Relaxed structures from a DFT study of As on Ge's site at the 90° Shockley partial in Ge (Fd-3m)

They can include metastable forms and reference structures, such as a clean host or a free molecule. Learned potentials proposed many of the starting structures, and made any amorphous part.

Carriers that the clean core traps (Ge576, charge -2), relaxed in r2SCAN:
576
Lattice="19.6782 -19.7375 0.0104 21.9969 19.7375 -0.0297 0 0 16.0607" pbc="T T T"
Ge 20.505 -16.854 0.018
Ge 22.786 -16.017 0.014
Ge 15.733 -13.565 0.021
Ge 22.693 -13.559 0.013
Ge 18.05 -12.735 0.021
Ge 24.972 -12.693 0.009
Ge 11.008 -10.295 0.017
Ge 18.02 -10.268 0.015
Ge 24.946 -10.251 0.006
Ge 20.342 -9.448 0.013
Ge 20.373 -6.986 0.012
Ge 27.267 -6.995 -0.002
Ge 15.727 -6.155 0.006
Ge 22.697 -6.162 0.009
Ge 29.574 -6.194 0.02
Ge 8.612 -6.141 0.004
Ge 15.831 -3.686 0.004
Ge 22.805 -3.701 0.009
Ge 29.608 -3.749 0.03
Ge 3.823 -2.876 0.014
Ge 18.204 -2.877 0.005
Ge 25.137 -2.877 0
Ge 18.526 -0.426 0.007
Ge 1.125 0.416 0.031
Ge 20.859 0.419 -0.011
Ge 35.526 2.819 0.01
Ge 21.158 2.87 -0.005
Ge 14.36 3.017 0.011
Ge 30.625 3.586 0.046
Ge 23.504 3.702 -0.004
Ge 37.827 3.706 0.004
Ge 16.664 3.762 -0.002
Ge 30.652 6.087 0.015
Ge 16.724 6.198 0.001
Ge 23.615 6.163 -0.007
Ge 32.999 6.936 -0.004
Ge 19.03 7.004 -0.006
Ge 25.956 6.974 -0.003
Ge 25.985 9.445 -0.009
Ge 12.159 9.454 -0.016
Ge 19.049 9.452 -0.004
Ge 14.459 10.251 0.021
Ge 21.351 10.281 -0.012
Ge 28.316 10.264 0.005
Ge 21.314 12.738 -0.014
Ge 28.289 12.742 -0.013
Ge 16.719 13.504 -0.018
Ge 23.618 13.565 -0.018
Ge 23.518 16.026 -0.018
Ge 18.891 16.834 -0.016
Ge 3.491 -0.412 0.078
Ge 7.947 0.453 0.065
Ge 14.433 12.683 0.057
Ge 31.918 -2.987 0.16
Ge 13.927 0.639 0.269
Ge 32.48 -0.645 0.69
Ge 11.605 0.648 1.296
Ge 34.79 -0.633 1.729
Ge 11.043 2.999 1.835
Ge 12.194 -6.079 1.946
Ge 12.233 -3.576 1.868
Ge 24.343 0.407 1.939
Ge 8.716 7.066 1.936
Ge 17.046 -16.856 2.028
Ge 19.339 -16.014 2.027
Ge 19.232 -13.557 2.024
Ge 26.124 -13.526 2
Ge 14.505 -12.789 2.028
Ge 21.534 -12.731 2.019
Ge 14.503 -10.294 2.014
Ge 21.501 -10.275 2.016
Ge 28.377 -10.25 1.983
Ge 16.84 -9.458 2.026
Ge 30.691 -9.497 2.001
Ge 9.838 -9.434 2.026
Ge 23.803 -9.44 2.016
Ge 30.682 -7.079 2.01
Ge 16.874 -6.979 2.024
Ge 23.831 -6.99 2.015
Ge 9.843 -6.926 2.008
Ge 19.219 -6.166 2.022
Ge 26.14 -6.172 2.008
Ge 5.028 -3.686 2.026
Ge 19.328 -3.7 2.022
Ge 26.233 -3.72 2.009
Ge 35.219 -3.022 2.011
Ge 21.676 -2.873 2.013
Ge 28.544 -2.916 2.047
Ge 7.349 -2.826 2.038
Ge 14.674 -2.813 1.992
Ge 28.806 -0.457 1.966
Ge 21.971 -0.419 1.989
Ge 17.495 0.425 2.037
Ge 39.364 0.417 1.992
Ge 4.265 2.888 2.014
Ge 17.725 2.881 2.01
Ge 24.663 2.86 1.99
Ge 34.173 3.534 2.008
Ge 27.057 3.645 1.989
Ge 20.046 3.705 2.006
Ge 6.51 3.77 1.979
Ge 13.273 3.895 1.992
Ge 27.133 6.127 1.994
Ge 34.163 6.056 1.998
Ge 20.152 6.162 2.001
Ge 13.3 6.3 2.007
Ge 29.493 6.923 2.04
Ge 15.611 7.032 2.01
Ge 22.471 6.995 2
Ge 29.508 9.428 2.009
Ge 15.612 9.459 2.023
Ge 22.502 9.457 1.998
Ge 17.905 10.278 2.004
Ge 24.823 10.281 1.997
Ge 17.865 12.721 2.003
Ge 24.795 12.748 1.993
Ge 20.151 13.555 1.996
Ge 27.114 13.583 1.996
Ge 20.048 16.006 1.991
Ge 22.326 16.848 1.989
Ge 22.013 19.31 2.002
Ge 32.97 -6.285 2.103
Ge 15.183 -0.385 2.079
Ge 4.668 0.438 2.083
Ge 31.712 2.76 2.118
Ge 32.954 -3.862 2.165
Ge 7.081 -0.354 2.189
Ge 31.096 0.354 2.424
Ge 11.749 -0.358 3.6
Ge 35.756 0.351 3.834
Ge 11.126 -2.762 3.906
Ge 38.17 -0.44 3.94
Ge 27.663 0.38 3.943
Ge 9.888 3.853 3.858
Ge 9.873 6.275 3.919
Ge 20.512 -16.849 4.033
Ge 22.791 -16.009 4.032
Ge 15.726 -13.584 4.028
Ge 22.689 -13.558 4.026
Ge 18.045 -12.749 4.03
Ge 24.976 -12.727 4.019
Ge 11.006 -10.303 4.027
Ge 18.02 -10.282 4.026
Ge 24.938 -10.284 4.018
Ge 20.341 -9.459 4.025
Ge 27.231 -9.467 3.999
Ge 13.333 -9.428 4.015
Ge 20.374 -6.997 4.023
Ge 27.233 -7.04 4.012
Ge 13.349 -6.924 3.984
Ge 29.543 -6.309 4.015
Ge 22.693 -6.166 4.022
Ge 8.677 -6.056 4.026
Ge 15.71 -6.128 4.03
Ge 29.57 -3.903 4.029
Ge 36.331 -3.776 4.045
Ge 22.8 -3.709 4.016
Ge 15.788 -3.647 4.034
Ge 8.668 -3.535 4.014
Ge 3.794 -2.883 4.025
Ge 18.183 -2.863 4.033
Ge 25.121 -2.886 4.013
Ge 3.472 -0.419 4.031
Ge 25.351 -0.43 3.985
Ge 1.145 0.426 4.011
Ge 20.876 0.415 4.033
Ge 28.169 2.809 4.032
Ge 35.49 2.823 3.985
Ge 14.301 2.909 3.974
Ge 21.171 2.869 4.009
Ge 7.623 3.016 4.012
Ge 16.611 3.713 4.013
Ge 23.518 3.697 4
Ge 37.811 3.685 3.998
Ge 16.705 6.165 4.014
Ge 23.626 6.164 4.001
Ge 32.999 6.927 4.017
Ge 19.014 6.984 4.007
Ge 25.97 6.978 4
Ge 12.161 7.069 4.012
Ge 19.04 9.435 4.006
Ge 12.153 9.487 4.021
Ge 26.003 9.458 3.998
Ge 14.466 10.241 4.04
Ge 21.342 10.272 4.007
Ge 28.339 10.295 4.01
Ge 21.306 12.728 4.003
Ge 28.336 12.79 3.996
Ge 16.717 13.52 4.022
Ge 23.608 13.555 3.999
Ge 23.499 16.013 3.995
Ge 18.896 16.847 3.999
Ge 18.504 -0.411 4.083
Ge 14.039 0.45 4.056
Ge 30.649 6.079 4.079
Ge 14.448 12.662 4.076
Ge 31.8 -3.008 4.188
Ge 30.609 3.576 4.158
Ge 8.05 0.627 4.294
Ge 31.239 -0.655 4.727
Ge 10.362 0.638 5.333
Ge 28.918 -0.646 5.754
Ge 39.346 0.411 5.945
Ge 10.925 2.978 5.864
Ge 17.019 -16.863 6.04
Ge 19.321 -16.027 6.041
Ge 19.222 -13.566 6.041
Ge 26.122 -13.511 6.04
Ge 14.552 -12.742 6.037
Ge 21.527 -12.74 6.037
Ge 14.525 -10.264 6.019
Ge 21.491 -10.284 6.035
Ge 28.384 -10.26 6.001
Ge 23.795 -9.457 6.026
Ge 30.684 -9.464 6.037
Ge 9.837 -9.441 6.037
Ge 16.857 -9.446 6.032
Ge 16.887 -6.976 6.026
Ge 23.815 -7.009 6.029
Ge 30.678 -7.043 6.047
Ge 9.843 -6.936 6.028
Ge 19.229 -6.166 6.03
Ge 26.121 -6.205 6.021
Ge 12.19 -6.087 6.009
Ge 26.181 -3.769 6.024
Ge 5.013 -3.707 6.019
Ge 19.342 -3.705 6.027
Ge 12.218 -3.585 5.977
Ge 28.484 -3.024 6.011
Ge 21.688 -2.874 6.028
Ge 35.168 -2.923 6.031
Ge 7.314 -2.822 6.012
Ge 34.892 -0.456 5.958
Ge 21.989 -0.423 6.034
Ge 24.322 0.422 6.016
Ge 4.269 2.899 6.028
Ge 17.709 2.872 6.022
Ge 24.641 2.874 6.018
Ge 13.236 3.74 5.992
Ge 20.041 3.697 6.014
Ge 27.013 3.683 6.019
Ge 34.316 3.662 6.032
Ge 6.519 3.793 6.04
Ge 34.23 6.14 6.02
Ge 13.27 6.185 6.002
Ge 20.148 6.159 6.014
Ge 27.117 6.153 6.018
Ge 8.731 7.046 5.955
Ge 15.577 6.987 6.024
Ge 22.472 6.984 6.011
Ge 15.596 9.426 6.042
Ge 22.501 9.446 6.01
Ge 29.499 9.452 6.025
Ge 17.897 10.245 6.016
Ge 24.823 10.267 6.008
Ge 17.869 12.687 6.013
Ge 24.79 12.734 6.003
Ge 20.147 13.556 6.01
Ge 27.107 13.565 6.003
Ge 20.053 16.014 6.009
Ge 22.334 16.853 6.005
Ge 22.033 19.319 5.982
Ge 32.977 -6.27 6.09
Ge 32.952 -3.849 6.148
Ge 14.63 -2.814 6.067
Ge 6.802 -0.385 6.122
Ge 4.498 0.433 6.064
Ge 17.324 0.429 6.093
Ge 31.994 2.797 6.144
Ge 29.469 6.963 6.053
Ge 14.897 -0.347 6.195
Ge 32.615 0.385 6.445
Ge 10.223 -0.388 7.61
Ge 10.847 -2.799 7.911
Ge 27.95 0.343 7.858
Ge 36.036 0.381 7.931
Ge 9.89 3.84 7.905
Ge 20.505 -16.854 8.049
Ge 22.786 -16.016 8.045
Ge 22.693 -13.559 8.043
Ge 24.972 -12.693 8.039
Ge 11.008 -10.295 8.047
Ge 18.02 -10.268 8.046
Ge 24.946 -10.251 8.037
Ge 13.343 -9.451 8.03
Ge 20.342 -9.448 8.043
Ge 27.248 -9.434 8.01
Ge 13.374 -6.963 8.001
Ge 20.373 -6.986 8.042
Ge 27.267 -6.995 8.029
Ge 15.727 -6.155 8.036
Ge 22.698 -6.162 8.039
Ge 8.612 -6.14 8.035
Ge 36.32 -3.798 8.012
Ge 8.524 -3.663 8.021
Ge 15.831 -3.686 8.034
Ge 22.806 -3.701 8.039
Ge 3.823 -2.875 8.044
Ge 18.204 -2.877 8.036
Ge 25.137 -2.877 8.03
Ge 18.526 -0.425 8.037
Ge 25.524 -0.433 7.96
Ge 38.339 -0.435 7.989
Ge 20.859 0.419 8.019
Ge 28.215 2.812 7.986
Ge 35.525 2.819 8.041
Ge 7.672 2.919 8.022
Ge 21.158 2.871 8.025
Ge 14.36 3.017 8.041
Ge 23.504 3.702 8.027
Ge 37.826 3.706 8.034
Ge 16.663 3.763 8.028
Ge 30.652 6.087 8.046
Ge 16.724 6.199 8.032
Ge 23.616 6.164 8.023
Ge 9.865 6.261 7.962
Ge 32.999 6.936 8.026
Ge 12.165 7.034 8.005
Ge 19.03 7.004 8.024
Ge 25.957 6.975 8.027
Ge 25.985 9.445 8.022
Ge 12.159 9.454 8.015
Ge 19.049 9.452 8.027
Ge 21.351 10.281 8.018
Ge 28.316 10.265 8.035
Ge 21.314 12.738 8.016
Ge 28.289 12.743 8.017
Ge 16.719 13.505 8.013
Ge 23.618 13.565 8.013
Ge 23.518 16.026 8.012
Ge 18.891 16.835 8.015
Ge 15.734 -13.566 8.051
Ge 18.05 -12.735 8.051
Ge 29.574 -6.194 8.05
Ge 29.608 -3.749 8.061
Ge 3.491 -0.412 8.108
Ge 1.125 0.416 8.061
Ge 7.947 0.453 8.095
Ge 30.625 3.585 8.078
Ge 14.459 10.251 8.051
Ge 14.433 12.683 8.087
Ge 31.918 -2.987 8.189
Ge 13.927 0.639 8.299
Ge 32.478 -0.645 8.72
Ge 11.605 0.648 9.326
Ge 34.789 -0.632 9.759
Ge 12.233 -3.576 9.898
Ge 11.043 2.999 9.865
Ge 26.124 -13.526 10.031
Ge 21.535 -12.731 10.05
Ge 14.502 -10.294 10.044
Ge 21.501 -10.274 10.046
Ge 28.377 -10.25 10.013
Ge 30.691 -9.497 10.032
Ge 23.804 -9.44 10.047
Ge 30.682 -7.078 10.041
Ge 23.831 -6.989 10.046
Ge 9.843 -6.926 10.038
Ge 26.141 -6.171 10.038
Ge 12.194 -6.079 9.976
Ge 26.234 -3.719 10.04
Ge 35.218 -3.021 10.041
Ge 21.676 -2.873 10.044
Ge 14.675 -2.813 10.022
Ge 28.806 -0.455 9.997
Ge 21.971 -0.419 10.019
Ge 24.343 0.408 9.969
Ge 39.364 0.418 10.022
Ge 4.265 2.889 10.044
Ge 17.725 2.881 10.04
Ge 24.663 2.86 10.02
Ge 34.174 3.534 10.04
Ge 27.058 3.645 10.019
Ge 20.046 3.705 10.037
Ge 6.51 3.77 10.009
Ge 13.273 3.896 10.022
Ge 27.133 6.126 10.024
Ge 34.164 6.056 10.029
Ge 20.152 6.162 10.031
Ge 13.3 6.301 10.037
Ge 15.611 7.032 10.04
Ge 22.471 6.995 10.031
Ge 8.716 7.067 9.966
Ge 29.508 9.428 10.04
Ge 22.502 9.457 10.029
Ge 17.905 10.279 10.034
Ge 24.823 10.281 10.027
Ge 17.865 12.722 10.034
Ge 24.795 12.748 10.023
Ge 20.151 13.555 10.027
Ge 27.114 13.583 10.026
Ge 20.048 16.006 10.021
Ge 22.326 16.848 10.02
Ge 22.014 19.31 10.032
Ge 17.046 -16.856 10.058
Ge 19.338 -16.014 10.058
Ge 19.232 -13.556 10.054
Ge 14.505 -12.79 10.058
Ge 16.839 -9.459 10.056
Ge 9.838 -9.434 10.057
Ge 16.874 -6.979 10.055
Ge 32.97 -6.284 10.134
Ge 19.219 -6.166 10.052
Ge 5.028 -3.685 10.056
Ge 19.328 -3.7 10.053
Ge 28.544 -2.914 10.078
Ge 7.349 -2.826 10.068
Ge 15.183 -0.385 10.11
Ge 4.667 0.438 10.114
Ge 17.495 0.425 10.067
Ge 31.716 2.76 10.148
Ge 29.493 6.924 10.07
Ge 15.612 9.459 10.053
Ge 32.954 -3.862 10.195
Ge 7.081 -0.354 10.22
Ge 31.096 0.355 10.454
Ge 11.749 -0.358 11.63
Ge 11.126 -2.762 11.937
Ge 35.757 0.351 11.864
Ge 9.889 3.853 11.888
Ge 9.873 6.276 11.949
Ge 24.976 -12.727 12.049
Ge 24.938 -10.284 12.049
Ge 27.231 -9.466 12.029
Ge 13.334 -9.428 12.045
Ge 27.234 -7.04 12.042
Ge 13.35 -6.923 12.015
Ge 29.544 -6.308 12.045
Ge 22.8 -3.709 12.047
Ge 8.668 -3.534 12.045
Ge 25.122 -2.885 12.043
Ge 25.352 -0.429 12.016
Ge 38.17 -0.44 11.971
Ge 1.145 0.426 12.041
Ge 27.663 0.381 11.974
Ge 35.491 2.824 12.016
Ge 14.301 2.909 12.005
Ge 21.171 2.869 12.039
Ge 7.623 3.016 12.043
Ge 16.611 3.713 12.043
Ge 23.518 3.697 12.03
Ge 37.811 3.685 12.028
Ge 16.705 6.165 12.045
Ge 23.626 6.164 12.031
Ge 32.999 6.927 12.047
Ge 19.014 6.984 12.037
Ge 25.97 6.978 12.03
Ge 12.161 7.069 12.042
Ge 19.04 9.435 12.036
Ge 26.003 9.458 12.028
Ge 21.342 10.272 12.037
Ge 28.339 10.295 12.04
Ge 21.306 12.728 12.034
Ge 28.336 12.79 12.027
Ge 23.608 13.555 12.03
Ge 23.499 16.013 12.025
Ge 18.896 16.847 12.029
Ge 20.513 -16.849 12.063
Ge 22.791 -16.009 12.062
Ge 15.726 -13.584 12.058
Ge 22.689 -13.558 12.057
Ge 18.046 -12.749 12.06
Ge 11.007 -10.303 12.058
Ge 18.02 -10.282 12.057
Ge 20.341 -9.459 12.055
Ge 20.374 -6.997 12.053
Ge 22.693 -6.166 12.052
Ge 8.678 -6.056 12.056
Ge 15.71 -6.128 12.06
Ge 29.571 -3.903 12.06
Ge 36.331 -3.775 12.074
Ge 15.788 -3.647 12.064
Ge 3.795 -2.883 12.055
Ge 18.183 -2.863 12.064
Ge 3.472 -0.419 12.062
Ge 18.505 -0.411 12.114
Ge 20.877 0.415 12.064
Ge 14.039 0.45 12.087
Ge 28.17 2.81 12.062
Ge 30.648 6.079 12.108
Ge 12.153 9.487 12.051
Ge 14.466 10.241 12.07
Ge 14.448 12.662 12.107
Ge 16.717 13.52 12.053
Ge 31.8 -3.006 12.218
Ge 30.61 3.575 12.187
Ge 8.05 0.627 12.325
Ge 31.239 -0.654 12.757
Ge 10.362 0.638 13.363
Ge 28.918 -0.645 13.785
Ge 10.925 2.978 13.894
Ge 14.525 -10.264 14.05
Ge 28.384 -10.26 14.032
Ge 12.19 -6.087 14.039
Ge 5.013 -3.707 14.05
Ge 12.218 -3.585 14.007
Ge 28.485 -3.023 14.042
Ge 7.315 -2.822 14.043
Ge 34.893 -0.457 13.989
Ge 24.322 0.422 14.046
Ge 39.346 0.411 13.976
Ge 24.641 2.874 14.048
Ge 13.236 3.74 14.022
Ge 20.041 3.697 14.044
Ge 27.013 3.683 14.049
Ge 13.27 6.185 14.032
Ge 20.148 6.158 14.044
Ge 27.117 6.153 14.048
Ge 8.731 7.046 13.985
Ge 22.472 6.984 14.041
Ge 22.501 9.446 14.04
Ge 17.897 10.245 14.046
Ge 24.823 10.267 14.038
Ge 17.869 12.687 14.044
Ge 24.79 12.734 14.033
Ge 20.147 13.555 14.04
Ge 27.107 13.565 14.033
Ge 20.054 16.013 14.038
Ge 22.334 16.853 14.035
Ge 22.034 19.319 14.012
Ge 17.019 -16.863 14.069
Ge 19.322 -16.027 14.071
Ge 19.222 -13.566 14.071
Ge 26.122 -13.511 14.07
Ge 14.552 -12.742 14.067
Ge 21.527 -12.74 14.068
Ge 21.492 -10.284 14.065
Ge 23.795 -9.457 14.056
Ge 30.684 -9.464 14.068
Ge 9.837 -9.442 14.067
Ge 16.857 -9.446 14.063
Ge 16.887 -6.976 14.057
Ge 23.815 -7.009 14.059
Ge 30.678 -7.043 14.078
Ge 9.843 -6.936 14.059
Ge 32.977 -6.27 14.121
Ge 19.229 -6.166 14.06
Ge 26.121 -6.205 14.051
Ge 26.182 -3.769 14.055
Ge 19.342 -3.705 14.057
Ge 21.688 -2.874 14.058
Ge 35.169 -2.923 14.061
Ge 14.63 -2.814 14.097
Ge 21.989 -0.423 14.064
Ge 4.499 0.433 14.095
Ge 17.324 0.429 14.123
Ge 4.27 2.899 14.058
Ge 17.71 2.872 14.052
Ge 34.317 3.662 14.063
Ge 6.519 3.792 14.07
Ge 34.23 6.14 14.051
Ge 15.577 6.987 14.054
Ge 29.469 6.963 14.083
Ge 15.596 9.426 14.072
Ge 29.499 9.451 14.055
Ge 32.952 -3.848 14.178
Ge 6.802 -0.385 14.153
Ge 14.897 -0.347 14.225
Ge 31.995 2.796 14.174
Ge 32.616 0.384 14.475
Ge 10.223 -0.388 15.64
Ge 10.847 -2.799 15.942
Ge 27.949 0.343 15.889
Ge 9.89 3.84 15.936
Ge 27.248 -9.434 16.041
Ge 13.373 -6.963 16.032
Ge 36.321 -3.799 16.043
Ge 25.523 -0.433 15.991
Ge 38.339 -0.436 16.019
Ge 36.036 0.381 15.962
Ge 28.214 2.812 16.016
Ge 9.866 6.261 15.993
Ge 12.165 7.034 16.035
Ge 13.343 -9.451 16.06
Ge 8.524 -3.663 16.052
Ge 7.672 2.919 16.052
